Relaxed structures: P4/nmm BiOI(001) on P42/nmc HgI2(001)

5 cells of BiOI(001) on 4 of HgI2(001), with [2-10] along [100]; the film is strained by −1.4% and −1.4% in the plane and +3.4% along its normal. The learned potential PET-MAD placed the film on the substrate, for up to three pairs of terminations. DFT then relaxed up to 6 Å on each side of the interface, with the rest of the substrate held and the rest of the film rigid, and the same atoms of each slab alone.

The interface (20 Bi, 16 Hg, 52 I and 20 O atoms), relaxed in r2SCAN+rVV10:
108
Lattice="8.8052 0 0 0 8.8052 0 0 0 56" pbc="T T F"
I 2.215 -0.001 7.267
I 6.618 -0.001 7.267
I 2.215 4.402 7.267
I 6.618 4.402 7.267
Hg 0.015 4.395 9.038
Hg 4.417 4.395 9.038
Hg 0.015 8.798 9.038
Hg 4.417 8.798 9.038
I 0.012 2.2 10.803
I 4.414 2.2 10.803
I 0.012 6.602 10.803
I 4.414 6.602 10.803
I 2.201 0 13.45
I 6.604 0 13.45
I 2.201 4.403 13.45
I 6.604 4.403 13.45
Hg 2.201 2.201 15.22
Hg 6.604 2.201 15.22
Hg 2.201 6.604 15.22
Hg 6.604 6.604 15.22
I 0 2.201 16.99
I 4.403 2.201 16.99
I 0 6.604 16.99
I 4.403 6.604 16.99
I 2.201 0 19.736
I 6.604 0 19.736
I 2.201 4.403 19.736
I 6.604 4.403 19.736
Hg 0 0 21.506
Hg 4.403 0 21.506
Hg 0 4.403 21.506
Hg 4.403 4.403 21.506
I 0 2.201 23.276
I 4.403 2.201 23.276
I 0 6.604 23.276
I 4.403 6.604 23.276
I 6.579 0.001 25.944
I 6.589 4.396 25.949
I 2.188 0.009 26.003
I 2.192 4.411 25.957
Hg 2.645 2.227 27.705
Hg 7.035 2.181 27.668
Hg 1.753 6.585 27.707
Hg 6.151 6.597 27.664
I 0.347 2.459 29.437
I 8.404 6.812 29.444
I 4.78 2.048 29.467
I 4.037 6.4 29.457
I 6.515 4.563 32.91
I 8.257 1.013 32.981
I 2.962 2.805 32.956
I 1.259 6.322 32.969
I 4.76 8.107 32.977
Bi 2.109 0.161 34.838
Bi 5.632 1.923 34.832
Bi 0.346 3.683 34.833
Bi 3.87 5.444 34.832
Bi 7.389 7.205 34.834
O 6.51 0.161 36.071
O 3.869 1.045 36.075
O 1.225 1.923 36.074
O 7.388 2.803 36.072
O 4.748 3.686 36.072
O 2.109 4.564 36.068
O 8.274 5.439 36.073
O 5.633 6.325 36.073
O 2.991 7.202 36.073
O 0.347 8.083 36.075
Bi 8.273 1.043 37.311
Bi 2.989 2.804 37.311
Bi 6.511 4.565 37.311
Bi 1.228 6.326 37.311
Bi 4.75 8.087 37.311
I 2.106 0.158 39.193
I 5.628 1.919 39.193
I 0.345 3.68 39.193
I 3.867 5.441 39.193
I 7.389 7.202 39.193
I 8.271 1.041 42.488
I 2.988 2.802 42.488
I 6.51 4.563 42.488
I 1.227 6.324 42.488
I 4.749 8.085 42.488
Bi 2.104 0.162 44.368
Bi 5.627 1.923 44.368
Bi 0.343 3.684 44.368
Bi 3.865 5.445 44.368
Bi 7.388 7.206 44.368
O 6.507 0.159 45.608
O 3.866 1.039 45.61
O 1.224 1.92 45.608
O 7.388 2.8 45.61
O 4.746 3.681 45.608
O 2.105 4.561 45.61
O 8.268 5.442 45.608
O 5.627 6.322 45.61
O 2.985 7.203 45.608
O 0.344 8.084 45.61
Bi 8.272 1.041 46.85
Bi 2.989 2.802 46.85
Bi 6.511 4.563 46.85
Bi 1.228 6.324 46.85
Bi 4.75 8.085 46.85
I 2.11 0.158 48.734
I 5.632 1.919 48.734
I 0.349 3.679 48.734
I 3.871 5.441 48.734
I 7.393 7.202 48.734

The strained slab of P4/nmm BiOI(001) alone (20 Bi, 20 I and 20 O atoms), relaxed in r2SCAN+rVV10:
60
Lattice="8.8052 0 0 0 8.8052 0 0 0 28.8" pbc="T T F"
I 8.271 1.042 6.507
I 2.991 2.805 6.506
I 6.512 4.565 6.507
I 1.226 6.325 6.507
I 4.75 8.087 6.508
Bi 2.108 0.165 8.39
Bi 5.629 1.926 8.392
Bi 0.345 3.687 8.39
Bi 3.869 5.448 8.39
Bi 7.391 7.21 8.391
O 6.508 0.163 9.633
O 3.867 1.043 9.631
O 1.225 1.923 9.631
O 7.388 2.805 9.633
O 4.748 3.684 9.632
O 2.105 4.566 9.628
O 8.267 5.446 9.63
O 5.628 6.325 9.632
O 2.986 7.208 9.632
O 0.345 8.089 9.63
Bi 8.271 1.047 10.872
Bi 2.988 2.808 10.872
Bi 6.51 4.569 10.872
Bi 1.227 6.33 10.872
Bi 4.749 8.091 10.872
I 2.104 0.162 12.754
I 5.626 1.923 12.754
I 0.343 3.684 12.754
I 3.865 5.445 12.754
I 7.387 7.206 12.754
I 8.27 1.044 16.049
I 2.986 2.805 16.049
I 6.509 4.567 16.049
I 1.226 6.328 16.049
I 4.748 8.089 16.049
Bi 2.103 0.166 17.929
Bi 5.625 1.927 17.929
Bi 0.342 3.688 17.929
Bi 3.864 5.449 17.929
Bi 7.386 7.21 17.929
O 6.506 0.163 19.169
O 3.865 1.043 19.171
O 1.222 1.924 19.169
O 7.386 2.804 19.171
O 4.745 3.685 19.169
O 2.103 4.565 19.171
O 8.267 5.446 19.169
O 5.625 6.326 19.171
O 2.984 7.207 19.169
O 0.342 8.087 19.171
Bi 8.27 1.045 20.411
Bi 2.987 2.806 20.411
Bi 6.509 4.567 20.411
Bi 1.226 6.328 20.411
Bi 4.748 8.089 20.411
I 2.108 0.161 22.294
I 5.63 1.922 22.294
I 0.347 3.683 22.294
I 3.869 5.444 22.294
I 7.391 7.205 22.294
